Relaxed crystal structures

HoFeO3 (Pnma), relaxed in HSE06:
{"group": "Pnma", "cell": {"a": 5.57, "b": 7.591, "c": 5.247}, "sites": [["Ho", "4c", 0.0697, 0.25, 0.48], ["Fe", "4a", 0, 0, 0], ["O", "4c", 0.4577, 0.25, 0.6153], ["O", "8d", 0.195, 0.5593, 0.6927]]}

AgFeO2 (R-3m), relaxed in HSE06:
{"group": "R-3m", "cell": {"a": 3.047, "c": 18.635}, "sites": [["Ag", "3a", 0, 0, 0], ["Fe", "3b", 0, 0, 0.5], ["O", "6c", 0, 0, 0.1119]]}

AgFeO2 (R-3m), relaxed in r2SCANh:
{"group": "R-3m", "cell": {"a": 3.034, "c": 18.588}, "sites": [["Ag", "3a", 0, 0, 0], ["Fe", "3b", 0, 0, 0.5], ["O", "6c", 0, 0, 0.1121]]}

FeAsO4 (P21/c), relaxed in HSE06:
{"group": "P2_1/c", "cell": {"a": 5.051, "b": 8.156, "c": 7.985, "beta": 112.56}, "sites": [["Fe", "4e", 0.0922, 0.0415, 0.3253], ["As", "4e", 0.3418, 0.7036, 0.5689], ["O", "4e", 0.1283, 0.6257, 0.0201], ["O", "4e", 0.2321, 0.5814, 0.387], ["O", "4e", 0.3199, 0.2324, 0.3739], ["O", "4e", 0.3146, 0.6033, 0.7436]]}

CdFe2O4 (Fd-3m), relaxed in HSE06:
{"group": "Fd-3m", "origin": 2, "cell": {"a": 8.712}, "sites": [["Cd", "8a", 0.125, 0.125, 0.125], ["Fe", "16d", 0.5, 0.5, 0.5], ["O", "32e", 0.2674, 0.2674, 0.2674]]}

FePO4 (P21/c), relaxed in HSE06:
{"group": "P2_1/c", "cell": {"a": 5.549, "b": 7.53, "c": 9.237, "beta": 119.17}, "sites": [["Fe", "4e", 0.1675, 0.1933, 0.0608], ["P", "4e", 0.1914, 0.5481, 0.2721], ["O", "4e", -0.0026, 0.1507, 0.3838], ["O", "4e", 0.052, 0.5316, 0.3839], ["O", "4e", 0.2393, 0.1391, 0.7309], ["O", "4e", 0.4631, 0.6462, 0.3721]]}

LaFeO3 (R-3c), relaxed in HSE06:
{"group": "R-3c", "cell": {"a": 5.579, "c": 13.416}, "sites": [["La", "6a", 0, 0, 0.25], ["Fe", "6b", 0, 0, 0], ["O", "18e", 0.429, 0, 0.25]]}

Fe2TiO5 (Cmcm), relaxed in HSE06:
{"group": "Cmcm", "cell": {"a": 3.709, "b": 9.851, "c": 9.92}, "sites": [["Fe", "8f", 0, 0.1401, 0.062], ["Ti", "4c", 0, 0.8207, 0.25], ["O", "4c", 0, 0.2546, 0.25], ["O", "8f", 0, 0.0471, 0.6189], ["O", "8f", 0, 0.3059, 0.5789]]}

Sr2FeWO6 (P21/c), relaxed in HSE06:
{"group": "P2_1/c", "cell": {"a": 5.627, "b": 5.591, "c": 9.766, "beta": 124.88}, "sites": [["Sr", "4e", 0.2517, 0.023, 0.7492], ["Fe", "2a", 0, 0, 0], ["W", "2d", 0.5, 0, 0.5], ["O", "4e", 0.2106, 0.008, 0.265], ["O", "4e", 0.2611, 0.7131, 0.0283], ["O", "4e", 0.3227, 0.2338, 0.0289]]}
